Relaxed crystal structures

BiInO2 (P63/mmc), relaxed in r2SCAN:
{"group": "P6_3/mmc", "cell": {"a": 3.347, "c": 13.818}, "sites": [["Bi", "2c", "1/3", "2/3", 0.25], ["In", "2a", 0, 0, 0], ["O", "4f", "1/3", "2/3", 0.0779]]}

InMoS2 (P-6m2), relaxed in r2SCAN:
{"group": "P-6m2", "cell": {"a": 3.204, "c": 9.215}, "sites": [["In", "1a", 0, 0, 0], ["Mo", "1d", "1/3", "2/3", 0.5], ["S", "2g", 0, 0, 0.331]]}

ScPd2In4 (P4/mmm), relaxed in r2SCAN:
{"group": "P4/mmm", "cell": {"a": 4.548, "c": 6.911}, "sites": [["Sc", "1a", 0, 0, 0], ["Pd", "1b", 0, 0, 0.5], ["Pd", "1c", 0.5, 0.5, 0], ["In", "4i", 0, 0.5, 0.2746]]}

MgNiIn (Fddd), relaxed in r2SCAN:
{"group": "Fddd", "origin": 2, "cell": {"a": 5.083, "b": 9.035, "c": 17.924}, "sites": [["Mg", "16f", 0.125, 0.2849, 0.125], ["Ni", "16g", 0.125, 0.125, 0.2531], ["In", "16g", 0.125, 0.125, 0.54]]}

MgNiIn (P63/mmc), relaxed in r2SCAN:
{"group": "P6_3/mmc", "cell": {"a": 4.506, "c": 5.722}, "sites": [["Mg", "2a", 0, 0, 0], ["Ni", "2c", "1/3", "2/3", 0.25], ["In", "2d", "1/3", "2/3", 0.75]]}

MgNiIn (Fddd), relaxed in PBEsol:
{"group": "Fddd", "origin": 2, "cell": {"a": 5.071, "b": 8.983, "c": 17.857}, "sites": [["Mg", "16f", 0.125, 0.2856, 0.125], ["Ni", "16g", 0.125, 0.125, 0.2529], ["In", "16g", 0.125, 0.125, 0.5403]]}

K3Pt4In4 (I-43m), relaxed in r2SCAN:
{"group": "I-43m", "cell": {"a": 8.269}, "sites": [["K", "6b", 0, 0.5, 0.5], ["Pt", "8c", 0.1225, 0.1225, 0.1225], ["In", "8c", 0.3041, 0.3041, 0.3041]]}
